Relaxed surfaces of Te5O12F6 (P-3)

Miller indices refer to the conventional cell with roughly a = 4.9 Å, c = 13.3 Å. A slab's termination, or an adsorbate's site, needn't be the most stable one. Unless it was free, the lattice is the bulk crystal's, which may come from another functional.

A (0001) slab (6 F, 12 O and 5 Te atoms), relaxed in r2SCAN+rVV10:
23
Lattice="4.9056 0 0 -2.4528 4.2484 0 0 0 25.0926" pbc="T T F"
F -0.628 1.489 7.126
F 1.477 2.96 7.126
F -0.849 4.048 7.126
Te 0 2.832 8.216
O 3.156 0.005 9.279
O 0.879 1.512 9.279
O 3.323 2.731 9.279
Te 2.453 1.416 10.367
O 1.573 0.11 11.458
O 4.024 1.308 11.458
O 1.761 2.831 11.458
Te 0 0 12.546
O 0.691 1.418 13.634
O -1.571 2.941 13.634
O 0.879 4.138 13.634
Te 0 2.832 14.726
O -0.87 1.517 15.814
O 1.574 2.736 15.814
O -0.704 4.243 15.814
Te 2.453 1.416 16.877
F 3.302 0.201 17.967
F 0.976 1.288 17.967
F 3.081 2.759 17.967

A (0001) slab (12 F, 24 O and 10 Te atoms), relaxed in r2SCAN+rVV10 with the first 24 atoms held:
46
Lattice="4.9056 0 0 -2.4528 4.2484 0 0 0 38.3179" pbc="T T F"
Te 0 0 12.546
O 0.692 1.418 13.634
O -1.571 2.94 13.634
O 0.879 4.139 13.634
Te 0 2.832 14.725
O -0.869 1.517 15.813
O 1.574 2.737 15.813
O -0.705 4.243 15.813
Te 2.453 1.416 16.875
F 3.302 0.198 17.963
F 0.973 1.29 17.963
F 3.083 2.761 17.963
F -0.63 1.488 20.355
F 1.48 2.959 20.355
F -0.849 4.051 20.355
Te 0 2.832 21.443
O 3.158 0.006 22.505
O 0.879 1.511 22.505
O 3.322 2.732 22.505
Te 2.453 1.416 23.593
O 1.574 0.11 24.684
O 4.024 1.308 24.684
O 1.761 2.831 24.684
Te 0 0 25.772
F -0.628 1.489 7.126
F 1.477 2.96 7.126
F -0.849 4.048 7.126
Te 0 2.832 8.216
O 3.156 0.005 9.279
O 0.879 1.512 9.279
O 3.323 2.731 9.279
Te 2.453 1.416 10.367
O 1.573 0.11 11.458
O 4.024 1.308 11.458
O 1.761 2.831 11.458
O 0.691 1.418 26.86
O -1.571 2.941 26.86
O 0.879 4.138 26.86
Te 0 2.832 27.951
O -0.87 1.517 29.039
O 1.574 2.736 29.039
O -0.704 4.243 29.039
Te 2.453 1.416 30.102
F 3.302 0.201 31.192
F 0.976 1.288 31.192
F 3.081 2.759 31.192
